Relaxed structures: P4/mmm MnPt(001) on Cmcm ZrSi2(010)

4 cells of MnPt(001) on 5 of ZrSi2(010), with [1-10] along [10-2]; the film is strained by +3.0% and +2.5% in the plane and −3.0% along its normal. The learned potential PET-MAD placed the film on the substrate, for up to three pairs of terminations. DFT then relaxed up to 6 Å on each side of the interface, with the rest of the substrate held and the rest of the film rigid, and the same atoms of each slab alone.

The interface (32 Mn, 32 Pt, 40 Si and 20 Zr atoms), relaxed in r2SCAN+rVV10:
124
Lattice="-7.3272 3.682 0 -3.6636 -7.3641 0 0 0 40.32" pbc="T T F"
Zr -8.247 -3.683 6.734
Zr -4.583 -3.683 6.734
Zr -8.247 -0.001 6.734
Zr -4.583 -0.001 6.734
Zr -0.92 -0.001 6.734
Si -6.413 -5.526 7.072
Si -2.75 -5.526 7.072
Si -6.413 -1.844 7.072
Si -2.75 -1.844 7.072
Si -6.413 1.838 7.072
Si -4.581 -5.524 8.759
Si -8.244 -1.842 8.759
Si -4.581 -1.842 8.759
Si -0.917 -1.842 8.759
Si -4.581 1.84 8.759
Zr -10.076 -3.684 9.666
Zr -6.413 -3.684 9.666
Zr -2.749 -3.684 9.666
Zr -6.413 -0.002 9.666
Zr -2.749 -0.002 9.666
Si -6.411 -5.523 11.778
Si -2.748 -5.523 11.778
Si -8.243 -3.682 11.78
Si -4.58 -3.682 11.78
Si -6.411 -1.841 11.778
Si -2.748 -1.841 11.778
Si -8.243 0 11.78
Si -4.58 0 11.78
Si -0.916 0 11.78
Si -6.411 1.841 11.778
Zr -4.58 -5.523 13.916
Zr -8.243 -1.841 13.916
Zr -4.58 -1.841 13.916
Zr -0.916 -1.841 13.916
Zr -4.58 1.841 13.916
Si -10.075 -3.682 14.711
Si -6.411 -3.682 14.711
Si -2.748 -3.682 14.711
Si -6.411 0 14.711
Si -2.748 0 14.711
Si -8.243 -3.682 16.247
Si -4.582 -3.69 16.247
Si -8.239 -0.005 16.247
Si -4.583 0.005 16.247
Si -0.913 0.008 16.247
Zr -2.748 -1.841 17.028
Zr -6.412 -5.527 17.067
Zr -2.747 -5.519 17.067
Zr -6.403 -1.845 17.064
Zr -6.42 1.844 17.064
Si -10.058 -3.713 19.188
Si -6.429 -3.652 19.187
Si -2.647 -3.656 19.178
Si -8.27 -1.861 19.193
Si -4.556 -1.942 19.18
Si -0.938 -1.74 19.179
Si -2.847 -0.026 19.178
Si -4.553 1.86 19.192
Si -4.58 -5.522 19.346
Si -6.411 0.001 19.338
Mn -3.849 -3.628 21.303
Mn -4.535 -0.718 21.298
Mn -1.637 -0.047 21.301
Mn -8.277 0.726 21.3
Mn -6.447 -4.688 21.416
Mn -10.027 -2.669 21.414
Mn -7.235 -1.889 21.417
Mn -5.578 1.896 21.419
Pt -2.743 -1.837 23.081
Pt -4.574 -5.52 23.152
Pt -8.238 -3.679 23.169
Pt -5.478 -2.747 23.161
Pt -9.165 -0.905 23.157
Pt -6.406 0.003 23.152
Pt -3.648 0.911 23.156
Pt -7.335 2.754 23.16
Mn -6.398 -4.592 24.938
Mn -3.65 -3.672 24.931
Mn -10.078 -2.765 24.939
Mn -7.328 -1.83 24.94
Mn -4.566 -0.926 24.93
Mn -1.836 -0.004 24.931
Mn -8.246 0.933 24.93
Mn -5.484 1.836 24.939
Pt -4.574 -5.52 26.697
Pt -8.238 -3.679 26.697
Pt -5.49 -2.758 26.697
Pt -2.743 -1.838 26.697
Pt -9.154 -0.917 26.697
Pt -6.406 0.003 26.697
Pt -3.659 0.924 26.697
Pt -7.322 2.765 26.697
Mn -6.406 -4.599 28.466
Mn -3.659 -3.679 28.466
Mn -10.07 -2.758 28.466
Mn -7.322 -1.838 28.466
Mn -4.575 -0.917 28.466
Mn -1.827 0.003 28.466
Mn -8.238 0.924 28.466
Mn -5.49 1.844 28.466
Pt -4.574 -5.52 30.235
Pt -8.238 -3.679 30.235
Pt -5.49 -2.758 30.235
Pt -2.743 -1.838 30.235
Pt -9.154 -0.917 30.235
Pt -6.406 0.003 30.235
Pt -3.659 0.924 30.235
Pt -7.322 2.765 30.235
Mn -6.406 -4.599 32.004
Mn -3.659 -3.679 32.004
Mn -10.07 -2.758 32.004
Mn -7.322 -1.838 32.004
Mn -4.575 -0.917 32.004
Mn -1.827 0.003 32.004
Mn -8.238 0.924 32.004
Mn -5.49 1.844 32.004
Pt -4.574 -5.52 33.773
Pt -8.238 -3.679 33.773
Pt -5.49 -2.758 33.773
Pt -2.743 -1.838 33.773
Pt -9.154 -0.917 33.773
Pt -6.406 0.003 33.773
Pt -3.659 0.924 33.773
Pt -7.322 2.765 33.773

The strained slab of P4/mmm MnPt(001) alone (32 Mn and 32 Pt atoms), relaxed in r2SCAN+rVV10:
64
Lattice="-7.3272 3.682 0 -3.6636 -7.3641 0 0 0 25.6" pbc="T T F"
Mn -6.401 -4.598 6.607
Mn -3.654 -3.678 6.607
Mn -10.065 -2.757 6.607
Mn -7.317 -1.836 6.607
Mn -4.569 -0.916 6.607
Mn -1.822 0.004 6.607
Mn -8.233 0.925 6.607
Mn -5.485 1.845 6.607
Pt -4.57 -5.519 8.332
Pt -8.233 -3.678 8.332
Pt -5.485 -2.757 8.332
Pt -2.738 -1.836 8.332
Pt -9.149 -0.916 8.332
Pt -6.401 0.004 8.332
Pt -3.654 0.925 8.332
Pt -7.317 2.766 8.332
Mn -6.401 -4.598 10.149
Mn -3.654 -3.677 10.149
Mn -10.065 -2.757 10.149
Mn -7.317 -1.836 10.149
Mn -4.569 -0.916 10.149
Mn -1.822 0.005 10.149
Mn -8.233 0.925 10.149
Mn -5.485 1.846 10.149
Pt -4.569 -5.518 11.916
Pt -8.233 -3.677 11.916
Pt -5.485 -2.757 11.916
Pt -2.738 -1.836 11.916
Pt -9.149 -0.916 11.916
Pt -6.401 0.005 11.916
Pt -3.654 0.925 11.916
Pt -7.317 2.766 11.916
Mn -6.401 -4.598 13.684
Mn -3.654 -3.677 13.684
Mn -10.065 -2.757 13.684
Mn -7.317 -1.836 13.684
Mn -4.569 -0.916 13.684
Mn -1.822 0.005 13.684
Mn -8.233 0.925 13.684
Mn -5.485 1.846 13.684
Pt -4.569 -5.518 15.453
Pt -8.233 -3.677 15.453
Pt -5.485 -2.757 15.453
Pt -2.738 -1.836 15.453
Pt -9.149 -0.916 15.453
Pt -6.401 0.005 15.453
Pt -3.654 0.925 15.453
Pt -7.317 2.766 15.453
Mn -6.401 -4.598 17.222
Mn -3.654 -3.677 17.222
Mn -10.065 -2.757 17.222
Mn -7.317 -1.836 17.222
Mn -4.569 -0.916 17.222
Mn -1.822 0.005 17.222
Mn -8.233 0.925 17.222
Mn -5.485 1.846 17.222
Pt -4.569 -5.518 18.991
Pt -8.233 -3.677 18.991
Pt -5.485 -2.757 18.991
Pt -2.738 -1.836 18.991
Pt -9.149 -0.916 18.991
Pt -6.401 0.005 18.991
Pt -3.654 0.925 18.991
Pt -7.317 2.766 18.991

The interface (32 Mn, 32 Pt, 40 Si and 20 Zr atoms), relaxed in r2SCAN+rVV10:
124
Lattice="-7.3272 3.682 0 -3.6636 -7.3641 0 0 0 40.96" pbc="T T F"
Si -4.582 -5.525 6.792
Si -8.246 -1.843 6.792
Si -4.582 -1.843 6.792
Si -0.919 -1.843 6.792
Si -4.582 1.839 6.792
Zr -10.078 -3.683 7.38
Zr -6.414 -3.683 7.38
Zr -2.751 -3.683 7.38
Zr -6.414 -0.001 7.38
Zr -2.751 -0.001 7.38
Si -6.412 -5.522 9.495
Si -2.748 -5.522 9.495
Si -8.245 -3.681 9.498
Si -4.581 -3.681 9.498
Si -6.412 -1.84 9.495
Si -2.748 -1.84 9.495
Si -8.245 0.001 9.498
Si -4.581 0.001 9.498
Si -0.918 0.001 9.498
Si -6.412 1.842 9.495
Zr -4.58 -5.523 11.645
Zr -8.243 -1.841 11.645
Zr -4.58 -1.841 11.645
Zr -0.916 -1.841 11.645
Zr -4.58 1.841 11.645
Si -10.075 -3.682 12.44
Si -6.411 -3.682 12.44
Si -2.748 -3.682 12.44
Si -6.411 0 12.44
Si -2.748 0 12.44
Si -8.243 -3.682 13.981
Si -4.58 -3.682 13.981
Si -8.243 0 13.981
Si -4.58 0 13.981
Si -0.916 0 13.981
Zr -6.411 -5.523 14.776
Zr -2.748 -5.523 14.776
Zr -6.411 -1.841 14.776
Zr -2.748 -1.841 14.776
Zr -6.411 1.841 14.776
Si -4.573 -5.519 16.946
Si -10.075 -3.682 16.948
Si -6.414 -3.673 16.944
Si -2.762 -3.686 16.924
Si -8.242 -1.855 16.927
Si -0.918 -1.826 16.927
Si -6.398 0.003 16.924
Si -2.746 -0.009 16.944
Si -4.586 1.838 16.946
Si -4.58 -1.841 16.953
Zr -8.244 0.002 18.957
Zr -8.256 -3.696 19.075
Zr -4.597 -3.668 19.084
Zr -4.562 -0.015 19.082
Zr -0.903 0.014 19.075
Si -6.412 -5.523 19.429
Si -2.732 -1.967 20.038
Si -9.931 -1.823 20.068
Si -6.431 -1.704 20.06
Si -6.552 1.823 20.066
Mn -10.068 -3.689 21.837
Mn -4.571 -1.852 21.835
Mn -6.408 -5.533 21.906
Mn -8.243 -0.019 21.885
Mn -3.692 -4.556 21.987
Mn -7.376 -2.806 21.979
Mn -1.763 -0.916 21.976
Mn -5.467 0.855 21.982
Pt -4.572 -6.453 23.681
Pt -8.242 -4.621 23.686
Pt -5.498 -3.688 23.686
Pt -2.746 -2.754 23.694
Pt -9.173 -1.858 23.693
Pt -6.402 -0.954 23.69
Pt -3.651 -0.018 23.678
Pt -7.303 1.831 23.695
Mn -6.405 -5.538 25.481
Mn -3.661 -4.616 25.487
Mn -10.071 -3.693 25.487
Mn -7.325 -2.773 25.489
Mn -4.575 -1.851 25.487
Mn -1.825 -0.929 25.488
Mn -8.237 -0.013 25.47
Mn -5.487 0.904 25.486
Pt -4.574 -6.456 27.246
Pt -8.238 -4.615 27.246
Pt -5.49 -3.694 27.246
Pt -2.743 -2.774 27.246
Pt -9.154 -1.853 27.246
Pt -6.406 -0.933 27.246
Pt -3.658 -0.012 27.246
Pt -7.322 1.829 27.246
Mn -6.406 -5.535 29.015
Mn -3.658 -4.615 29.015
Mn -10.07 -3.694 29.015
Mn -7.322 -2.774 29.015
Mn -4.574 -1.853 29.015
Mn -1.827 -0.933 29.015
Mn -8.238 -0.012 29.015
Mn -5.49 0.908 29.015
Pt -4.574 -6.456 30.784
Pt -8.238 -4.615 30.784
Pt -5.49 -3.694 30.784
Pt -2.743 -2.774 30.784
Pt -9.154 -1.853 30.784
Pt -6.406 -0.933 30.784
Pt -3.658 -0.012 30.784
Pt -7.322 1.829 30.784
Mn -6.406 -5.535 32.553
Mn -3.658 -4.615 32.553
Mn -10.07 -3.694 32.553
Mn -7.322 -2.774 32.553
Mn -4.574 -1.853 32.553
Mn -1.827 -0.933 32.553
Mn -8.238 -0.012 32.553
Mn -5.49 0.908 32.553
Pt -4.574 -6.456 34.322
Pt -8.238 -4.615 34.322
Pt -5.49 -3.694 34.322
Pt -2.743 -2.774 34.322
Pt -9.154 -1.853 34.322
Pt -6.406 -0.933 34.322
Pt -3.658 -0.012 34.322
Pt -7.322 1.829 34.322

The interface (32 Mn, 32 Pt, 40 Si and 20 Zr atoms), relaxed in r2SCAN+rVV10:
124
Lattice="-7.3272 3.682 0 -3.6636 -7.3641 0 0 0 40.32" pbc="T T F"
Si -6.416 -5.528 6.577
Si -2.752 -5.528 6.577
Si -8.241 -3.681 6.579
Si -4.578 -3.681 6.579
Si -6.416 -1.846 6.577
Si -2.752 -1.846 6.577
Si -8.241 0.001 6.579
Si -4.578 0.001 6.579
Si -0.914 0.001 6.579
Si -6.416 1.836 6.577
Zr -4.581 -5.526 8.752
Zr -8.245 -1.844 8.752
Zr -4.581 -1.844 8.752
Zr -0.917 -1.844 8.752
Zr -4.581 1.838 8.752
Si -10.076 -3.684 9.494
Si -6.413 -3.684 9.494
Si -2.749 -3.684 9.494
Si -6.413 -0.002 9.494
Si -2.749 -0.002 9.494
Si -8.243 -3.682 11.052
Si -4.58 -3.682 11.052
Si -8.243 0 11.052
Si -4.58 0 11.052
Si -0.916 0 11.052
Zr -6.411 -5.523 11.847
Zr -2.748 -5.523 11.847
Zr -6.411 -1.841 11.847
Zr -2.748 -1.841 11.847
Zr -6.411 1.841 11.847
Si -4.58 -5.523 13.986
Si -10.075 -3.682 13.984
Si -6.411 -3.682 13.984
Si -2.748 -3.682 13.984
Si -8.243 -1.841 13.986
Si -4.58 -1.841 13.986
Si -0.916 -1.841 13.986
Si -6.411 0 13.984
Si -2.748 0 13.984
Si -4.58 1.841 13.986
Zr -8.249 -3.698 16.088
Zr -4.58 -3.683 16.126
Zr -8.238 0.016 16.088
Zr -4.595 -0.017 16.123
Zr -0.901 0.017 16.123
Si -6.411 1.841 16.938
Si -6.433 -5.532 16.954
Si -2.727 -1.833 16.952
Si -6.507 -1.863 17.058
Si -9.98 -1.821 17.059
Si -4.595 -5.482 18.518
Si -4.565 -1.883 18.514
Si -8.207 1.829 18.543
Si -4.618 1.852 18.547
Zr -6.482 -3.686 19.088
Zr -2.676 -3.678 19.088
Zr -10.101 -3.608 19.09
Zr -6.389 -0.076 19.09
Zr -2.749 -0.001 19.097
Si -8.246 -1.845 20.013
Mn -5.359 -5.467 21.303
Mn -3.823 -1.908 21.298
Mn -0.867 -1.067 21.315
Mn -4.646 1.054 21.318
Mn -2.712 -4.728 21.687
Mn -9.053 -3.644 21.681
Mn -6.469 -2.654 21.692
Mn -7.451 -0.051 21.681
Pt -2.758 -0.008 23.046
Pt -3.714 -6.519 23.24
Pt -7.273 -4.658 23.243
Pt -4.589 -3.689 23.212
Pt -1.908 -2.721 23.238
Pt -5.465 -0.86 23.241
Pt -6.421 1.834 23.212
Pt -8.254 -1.847 23.443
Mn -5.5 -5.568 25.028
Mn -3.679 -1.811 25.028
Mn -0.964 -0.932 25.028
Mn -4.553 0.917 25.029
Mn -2.806 -4.597 25.058
Mn -9.18 -3.737 25.058
Mn -6.374 -2.781 25.058
Mn -7.328 0.041 25.057
Pt -3.675 -6.451 26.808
Pt -7.338 -4.61 26.808
Pt -4.59 -3.69 26.808
Pt -1.843 -2.769 26.808
Pt -8.254 -1.848 26.808
Pt -5.506 -0.928 26.808
Pt -2.759 -0.008 26.808
Pt -6.422 1.833 26.808
Mn -5.506 -5.531 28.577
Mn -2.759 -4.61 28.577
Mn -9.17 -3.689 28.577
Mn -6.422 -2.769 28.577
Mn -3.675 -1.848 28.577
Mn -0.927 -0.928 28.577
Mn -7.338 -0.007 28.577
Mn -4.59 0.913 28.577
Pt -3.675 -6.451 30.346
Pt -7.338 -4.61 30.346
Pt -4.59 -3.69 30.346
Pt -1.843 -2.769 30.346
Pt -8.254 -1.848 30.346
Pt -5.506 -0.928 30.346
Pt -2.759 -0.008 30.346
Pt -6.422 1.833 30.346
Mn -5.506 -5.531 32.114
Mn -2.759 -4.61 32.114
Mn -9.17 -3.689 32.114
Mn -6.422 -2.769 32.114
Mn -3.675 -1.848 32.114
Mn -0.927 -0.928 32.114
Mn -7.338 -0.007 32.114
Mn -4.59 0.913 32.114
Pt -3.675 -6.451 33.883
Pt -7.338 -4.61 33.883
Pt -4.59 -3.69 33.883
Pt -1.843 -2.769 33.883
Pt -8.254 -1.848 33.883
Pt -5.506 -0.928 33.883
Pt -2.759 -0.008 33.883
Pt -6.422 1.833 33.883
